Relaxed structures from a DFT study of an O vacancy near the interface of monoclinic HfO2(001) on amorphous SiO2

They can include metastable forms and reference structures, such as a clean host or a free molecule. Learned potentials proposed many of the starting structures, and made any amorphous part.

A periodic cell (Hf100O355Si78), relaxed in HSE06:
533
Lattice="11.5873 11.5557 0 -11.3424 11.5557 0 0 0 26.6217" pbc="T T T"
O -0.967 1.84 0.106
O 0.526 4.081 0.063
O 2.888 8.636 0.113
O -3.522 8.838 0.108
O 7.945 8.883 0.126
O -8.01 11.32 0.095
O 3.449 11.326 0.093
O -0.847 13.387 0.109
O 0.64 15.64 0.061
O 2.998 20.198 0.093
O 1.179 6.733 0.21
O 1.297 18.292 0.214
O -5.184 15.687 0.312
O 6.273 15.707 0.312
O -1.83 5.297 0.532
O 0.595 9.307 0.508
O -8.56 13.847 0.525
O 2.899 13.857 0.514
O -1.728 16.862 0.545
O 0.709 20.865 0.513
O -3.886 11.818 0.62
O 7.573 11.823 0.621
Hf -5.774 11.403 0.676
Hf 5.685 11.403 0.678
O -6.007 7.019 0.758
O 5.453 6.941 0.881
Hf 3.672 18.34 0.947
Hf 3.526 6.77 1.013
Hf -1.46 9.016 0.972
Hf -1.352 20.577 0.975
Hf 0.782 2.231 1.227
Hf 0.903 13.793 1.226
Hf -3.713 4.489 1.25
Hf -3.606 16.048 1.269
Hf -2.221 12.349 1.41
Hf 9.243 12.348 1.404
Hf -6.623 14.736 1.395
Hf 4.843 14.748 1.394
Hf 0.128 5.587 1.586
Hf -9.061 10.097 1.555
Hf 2.409 10.105 1.556
Hf 0.244 17.149 1.592
Hf -4.641 7.993 1.678
Hf 6.817 7.978 1.706
O 3.585 4.865 1.753
O -10.148 11.87 1.784
O 1.319 11.875 1.782
O -3.035 14.249 1.82
O 8.434 14.245 1.817
O 3.736 16.462 1.763
O -5.612 9.731 1.888
O 5.834 9.72 1.876
O -0.83 7.355 2.008
O -0.718 18.913 2.013
O -1.339 10.694 2.4
O 10.126 10.697 2.401
O -5.875 12.998 2.366
O 5.591 13.008 2.366
O 0.909 3.777 2.55
O -3.719 6.168 2.466
O 1.023 15.336 2.548
O -3.658 17.751 2.505
O -8.181 8.353 2.568
O 3.282 8.361 2.579
O -0.643 1.747 2.74
O -2.845 8.669 2.72
O 8.625 8.669 2.724
O -0.523 13.304 2.741
O 1.699 6.277 2.807
O -7.613 10.957 2.789
O 3.868 10.957 2.782
O -5.044 15.575 2.834
O 6.425 15.577 2.829
O 1.79 17.824 2.83
O -1.131 5.12 3.234
O -7.788 14.408 3.247
O 3.661 14.406 3.228
O -1.035 16.675 3.23
O 1.246 9.74 3.269
O -3.2 12.115 3.286
O 8.259 12.111 3.28
O 1.369 21.291 3.272
O -5.576 7.581 3.49
Hf 2.619 4.61 3.695
Hf -1.969 6.971 3.712
Hf -6.628 9.347 3.747
Hf 4.855 9.327 3.72
Hf -11.128 11.556 3.655
Hf 0.337 11.56 3.654
Hf -4.198 13.848 3.695
Hf 7.268 13.847 3.687
Hf 2.744 16.173 3.697
Hf -1.849 18.536 3.723
Hf -7.371 12.601 4.037
Hf 4.097 12.601 4.032
Hf 1.773 7.937 4.13
Hf -2.797 10.302 4.099
Hf 8.668 10.301 4.097
Hf 1.893 19.486 4.133
Hf -0.607 3.352 4.16
Hf -5.148 5.69 4.178
Hf -0.486 14.913 4.158
Hf -5.032 17.266 4.164
O 4.324 5.431 4.443
O -9.406 12.345 4.414
O 2.061 12.342 4.412
O -2.609 3.039 4.509
O -4.808 10.029 4.46
O 6.659 9.993 4.463
O -2.487 14.593 4.512
O 4.445 16.945 4.482
O -0.233 7.559 4.566
O -0.114 19.113 4.573
O -0.917 10.555 5.046
O 10.545 10.556 5.047
O -5.48 12.87 5.039
O 5.988 12.871 5.034
O 1.307 3.638 5.104
O -3.246 5.933 5.118
O 3.662 8.247 5.142
O 1.428 15.194 5.103
O -3.131 17.489 5.121
O -7.82 8.251 5.16
O -0.311 1.468 5.337
O 4.388 10.725 5.349
O -0.187 13.025 5.336
O 2.071 6.075 5.409
O -2.505 8.385 5.373
O -7.083 10.72 5.351
O -4.736 15.331 5.39
O 6.729 15.335 5.387
O 2.192 17.632 5.417
O -2.377 19.945 5.38
O 1.375 8.967 5.917
O -3.181 11.3 5.924
O 8.279 11.305 5.915
O -7.745 13.598 5.908
O 3.721 13.602 5.9
O 1.49 20.528 5.92
O -0.966 4.383 5.959
O 5.949 6.654 5.987
O -0.844 15.943 5.956
O -5.506 6.594 6.05
Hf 1.595 1.737 6.286
Hf -2.982 4.056 6.347
Hf -0.606 8.621 6.341
Hf -5.179 10.961 6.296
Hf 6.282 10.959 6.291
Hf 1.72 13.295 6.282
Hf -2.861 15.613 6.345
Hf -0.482 20.177 6.348
Hf 3.928 6.37 6.363
Hf 4.054 17.913 6.377
Hf -8.355 9.655 6.747
Hf 3.118 9.661 6.736
Hf -1.435 11.976 6.712
Hf 10.025 11.974 6.71
Hf -6.022 14.308 6.718
Hf 5.441 14.307 6.717
Hf 0.775 5.065 6.789
Hf -3.762 7.349 6.792
Hf 0.897 16.62 6.789
Hf -3.639 18.912 6.783
O -9.327 11.444 7.042
O 2.141 11.446 7.039
O 4.378 4.546 7.126
O -4.746 9.124 7.104
O 6.73 9.133 7.113
O -2.368 13.793 7.135
O 9.094 13.791 7.133
O 4.492 16.089 7.143
O -0.146 6.857 7.235
O -0.022 18.412 7.24
O -0.582 10.278 7.641
O -0.463 21.836 7.644
O 1.655 3.356 7.711
O -5.133 12.605 7.659
O 6.329 12.603 7.657
O 1.775 14.91 7.712
O -2.892 5.655 7.769
O -7.462 7.958 7.767
O 4.003 7.96 7.755
O -2.773 17.216 7.765
O 0.106 1.29 7.948
O -6.676 10.518 7.932
O 4.789 10.515 7.932
O 0.23 12.843 7.947
O 2.452 5.918 8.033
O -2.106 8.192 8.032
O -4.317 15.18 7.993
O 7.146 15.179 7.993
O 2.574 17.47 8.041
O -1.986 19.746 8.035
O 2.016 9.303 8.502
O -2.514 11.636 8.516
O 8.944 11.632 8.514
O -7.057 13.994 8.538
O 4.404 13.986 8.537
O 2.132 20.856 8.508
O -0.306 4.707 8.617
O -0.187 16.261 8.616
O -4.796 7.034 8.679
O 6.65 7.025 8.654
Hf -5.795 8.806 8.94
Hf 5.671 8.806 8.937
Hf -10.375 11.113 8.874
Hf 1.093 11.111 8.872
Hf -3.428 13.426 8.901
Hf 8.035 13.426 8.901
Hf 3.326 4.212 8.967
Hf 3.448 15.762 8.973
Hf -1.232 6.511 9.067
Hf -1.108 18.065 9.068
Hf -6.638 12.154 9.284
Hf 4.827 12.152 9.284
Hf 0.161 2.893 9.373
Hf -4.363 5.205 9.436
Hf 2.491 7.556 9.448
Hf -2.085 9.831 9.358
Hf 9.377 9.83 9.359
Hf 0.283 14.447 9.373
Hf -4.241 16.762 9.431
Hf 2.614 19.108 9.455
O -4.071 9.535 9.729
O 7.394 9.521 9.739
O -8.634 11.817 9.662
O 2.832 11.812 9.664
O -1.826 2.436 9.868
O 0.53 7.103 9.92
O -1.703 13.99 9.871
O -6.246 16.449 9.858
O 5.22 16.447 9.862
O 0.652 18.655 9.925
O -0.207 10.133 10.199
O -0.087 21.689 10.199
O 2.024 3.183 10.301
O -4.754 12.399 10.253
O 6.711 12.398 10.253
O 2.144 14.735 10.304
O -2.5 5.374 10.393
O -7.037 7.737 10.39
O 4.426 7.738 10.383
O -2.379 16.928 10.389
O 0.468 0.992 10.547
O -6.325 10.229 10.512
O 5.142 10.229 10.512
O 0.591 12.546 10.546
O -4.004 14.847 10.529
O 7.462 14.845 10.53
O 2.836 5.602 10.63
O 2.958 17.155 10.636
O -1.769 7.911 10.73
O -1.646 19.464 10.734
O 2.112 8.832 11.103
O -2.493 10.949 11.136
O 8.97 10.951 11.135
O -7.023 13.176 11.065
O 4.442 13.177 11.065
O 2.234 20.386 11.107
O -0.21 3.867 11.251
O -0.089 15.425 11.251
O -4.747 6.117 11.516
Hf -9.02 12.766 11.524
Hf 2.445 12.765 11.524
O -4.625 17.682 11.509
Hf -2.246 3.623 11.585
Hf 4.712 5.924 11.621
Hf -4.401 10.457 11.602
Hf 7.064 10.454 11.606
Hf -2.125 15.18 11.584
Hf 4.834 17.477 11.626
Hf 0.116 8.247 11.709
Hf 0.239 19.8 11.713
Hf -0.707 11.531 11.83
Hf 10.757 11.531 11.83
Hf -5.212 13.755 11.792
Hf 6.253 13.753 11.793
Hf -7.611 9.464 11.897
Hf 3.853 9.466 11.894
Hf 1.556 4.592 12.028
Hf 1.676 16.146 12.031
O -8.444 11.138 12.338
O 3.021 11.139 12.341
Hf -3.054 7.03 12.389
O -3.94 8.758 12.376
O 7.531 8.761 12.388
Hf -2.931 18.587 12.392
O -6.331 15.414 12.485
O 5.133 15.412 12.489
O 1.464 6.869 12.57
O 1.586 18.422 12.572
O -0.448 9.834 12.706
O -0.327 21.389 12.706
O 2.544 2.891 12.843
O -1.707 13.202 12.796
O 9.758 13.203 12.795
O 2.665 14.445 12.844
O -4.138 12.226 12.877
O 7.327 12.226 12.877
O -7.46 7.705 12.997
O 4.006 7.705 12.991
O -3.727 14.625 13.038
O 7.737 14.624 13.038
O -2.116 4.941 13.084
O -6.01 10.509 13.084
O 5.454 10.508 13.086
O -1.994 16.499 13.082
O -0.98 7.066 13.177
O -10.653 12.203 13.153
O 0.812 12.204 13.153
O -0.857 18.623 13.182
O 3.288 5.388 13.265
O 3.411 16.942 13.27
Si -7.344 14.667 13.539
Si 4.12 14.663 13.541
O 0.472 4.776 13.649
Si 2.718 6.879 13.584
O -6.561 13.159 13.597
O 4.903 13.156 13.596
Si -3.095 13.259 13.643
Si 8.37 13.258 13.643
Si 2.84 18.433 13.588
O 0.593 16.329 13.651
Si -0.879 5.576 13.936
Si -0.758 17.131 13.938
Si -6.311 11.611 14.231
Si 5.154 11.61 14.233
O 1.602 9.819 14.267
O 1.722 21.371 14.267
O -3.394 6.925 14.367
O -3.269 18.477 14.37
Si -10.645 11.273 14.465
Si 0.822 11.276 14.466
O 2.308 7.404 15.06
O -0.682 11.009 15.061
O 10.781 11.008 15.058
O -7.548 11.063 15.069
O 3.919 11.063 15.075
O -7.444 15.078 15.052
O 4.015 15.069 15.055
O 2.425 18.955 15.064
O -3.149 13.236 15.266
O 8.319 13.236 15.266
O -5.209 11.806 15.383
O 6.257 11.808 15.382
O -1.056 5.37 15.535
Si 1.618 8.795 15.534
O -0.937 16.921 15.536
Si 1.738 20.349 15.536
O -2.495 9.095 15.567
O 8.968 9.094 15.569
O -9.84 11.951 15.718
O 1.627 11.956 15.718
Si -3.237 7.651 15.778
Si -3.113 19.204 15.781
O 0.075 8.639 15.96
Si -1.108 9.762 16.015
O 0.196 20.197 15.965
Si -0.988 21.319 16.015
Si -4.455 12.941 16.231
Si 7.011 12.944 16.231
Si -8.569 11.122 16.3
Si 2.895 11.125 16.303
O 6.774 7.847 16.429
O -4.692 7.858 16.426
O -5.347 14.292 16.437
O 6.121 14.297 16.434
Si -6.74 15.136 16.489
Si 4.726 15.138 16.489
O -9.002 9.591 16.674
O 2.46 9.594 16.676
O 4.772 5.154 16.789
O 4.891 16.713 16.779
O -2.439 6.87 16.982
O -2.311 18.427 16.985
Si -1.21 5.831 17.073
Si -1.086 17.384 17.075
O -1.224 10.309 17.513
O 10.237 10.319 17.509
O -7.82 14.517 17.505
O 3.653 14.521 17.513
O 0.15 6.55 17.57
O -7.939 11.874 17.567
O 3.522 11.877 17.572
O 0.279 18.099 17.567
O -6.889 7.706 17.662
O 4.573 7.708 17.655
O -4.137 12.33 17.691
O 7.327 12.334 17.692
Si -5.381 8.315 17.794
Si 6.081 8.317 17.79
Si 4.198 6.151 17.934
O -5.15 9.901 17.887
O 6.318 9.903 17.871
Si 4.322 17.703 17.933
O 2.619 5.997 18.126
O 2.745 17.548 18.134
O -1.445 4.666 18.218
O -1.323 16.22 18.221
Si -8.272 13.244 18.37
Si 3.196 13.249 18.375
O 1.498 1.708 18.698
Si -4.43 11.087 18.717
Si 7.032 11.085 18.711
O 1.624 13.276 18.705
Si 1.198 6.364 18.775
Si 1.321 17.917 18.778
Si -1.397 10.587 19.078
Si 10.063 10.587 19.076
O -4.811 7.691 19.191
O 6.644 7.704 19.195
O 4.967 5.671 19.268
O 5.1 17.214 19.259
O -2.994 10.697 19.373
O 8.467 10.694 19.37
O -0.598 11.934 19.443
O 10.861 11.932 19.449
O 1.32 7.715 19.63
O 1.442 19.27 19.63
Si -0.753 4.374 19.688
O 0.653 5.177 19.725
O -7.37 13.286 19.69
O 4.099 13.287 19.695
Si -0.634 15.93 19.692
O 0.772 16.733 19.73
Si 0.385 1.466 19.853
O -0.716 9.392 19.938
O -5.505 11.405 19.876
O 5.951 11.393 19.866
Si 0.509 13.025 19.856
O -0.595 20.945 19.928
O -0.443 2.831 20.001
O -0.324 14.388 20.008
Si -5.325 6.431 20.059
Si 6.13 6.445 20.066
O -4.088 5.45 20.327
O -3.972 17.022 20.333
Si 0.729 8.916 20.504
O -9.643 10.119 20.458
O 1.824 10.119 20.459
Si 0.848 20.472 20.5
Si 4.944 12.344 20.686
Si -6.524 12.351 20.686
O -1.675 4.859 20.928
O -1.56 16.419 20.928
O 1.31 12.55 21.204
O -10.156 12.55 21.202
O -6.005 6.825 21.485
O 5.451 6.841 21.491
O -5.522 13.293 21.516
O 5.957 13.272 21.518
Si -3.14 5.009 21.556
Si -9.264 11.233 21.585
Si 2.203 11.233 21.586
O -7.661 11.546 21.551
O 3.806 11.544 21.552
Si -3.022 16.579 21.559
O -6.131 15.772 22.003
O 5.348 15.754 21.99
O 0.56 8.474 22.057
O 0.672 20.033 22.053
O 7.87 15.147 22.151
O -3.606 15.164 22.155
Si -5.107 14.574 22.38
Si 6.368 14.557 22.378
Si 5.027 5.722 22.58
Si 5.152 17.257 22.567
O -3.172 6.185 22.693
O -3.045 17.758 22.695
O -9.743 10.602 23.022
O 1.726 10.603 23.023
O 3.544 5.855 23.141
O 3.659 17.38 23.105
Si 0.761 9.327 23.414
Si 0.872 20.886 23.411
O -5.469 5.84 23.855
O -5.293 14.038 23.906
O 6.177 14.033 23.906
O -5.339 17.413 23.859
Si -4.072 6.603 23.99
O -0.672 9.806 23.961
Si -3.944 18.177 23.994
O -0.561 21.371 23.954
O -4.344 8.166 24.254
O 7.133 8.183 24.268
O -1.205 12.248 24.334
O 10.267 12.26 24.332
O -0.197 2.98 24.42
O 1.716 4.708 24.393
O -0.105 14.535 24.423
O 1.818 16.24 24.369
O -3.173 10.401 24.492
O 8.288 10.427 24.497
Si 3.229 5.197 24.597
O 1.356 8.406 24.601
O -7.82 12.995 24.594
O 3.648 12.987 24.59
Si 3.331 16.729 24.56
O 1.456 19.96 24.599
O -0.762 5.485 24.765
Si -1.649 10.758 24.803
Si 9.816 10.772 24.804
O -0.649 17.045 24.775
Si -6.542 13.992 24.906
Si 4.923 13.987 24.902
O 4.252 15.443 24.927
O -7.204 15.451 24.948
Si 0.339 4.359 25.076
Si 0.445 15.911 25.074
Si -0.361 1.612 25.212
Si -0.248 13.162 25.212
O -3.322 6.021 25.307
Si -4.183 9.41 25.293
Si 7.287 9.432 25.306
O -3.205 17.586 25.311
O -5.511 10.197 25.712
O 5.946 10.209 25.708
O -10.209 12.625 25.69
O 1.252 12.629 25.68
O 3.567 17.772 25.71
Si -1.783 6.205 25.78
O 3.475 6.226 25.756
Si -1.671 17.765 25.79
O -1.326 7.71 26.013
Si -8.573 12.648 25.989
Si 2.887 12.653 25.983
O -1.209 19.27 26.019
Si 1.397 8.213 26.199
Si 1.499 19.77 26.197
O -1.49 10.758 26.42
O 9.981 10.772 26.421
O -6.141 13.377 26.371
O 5.323 13.386 26.373
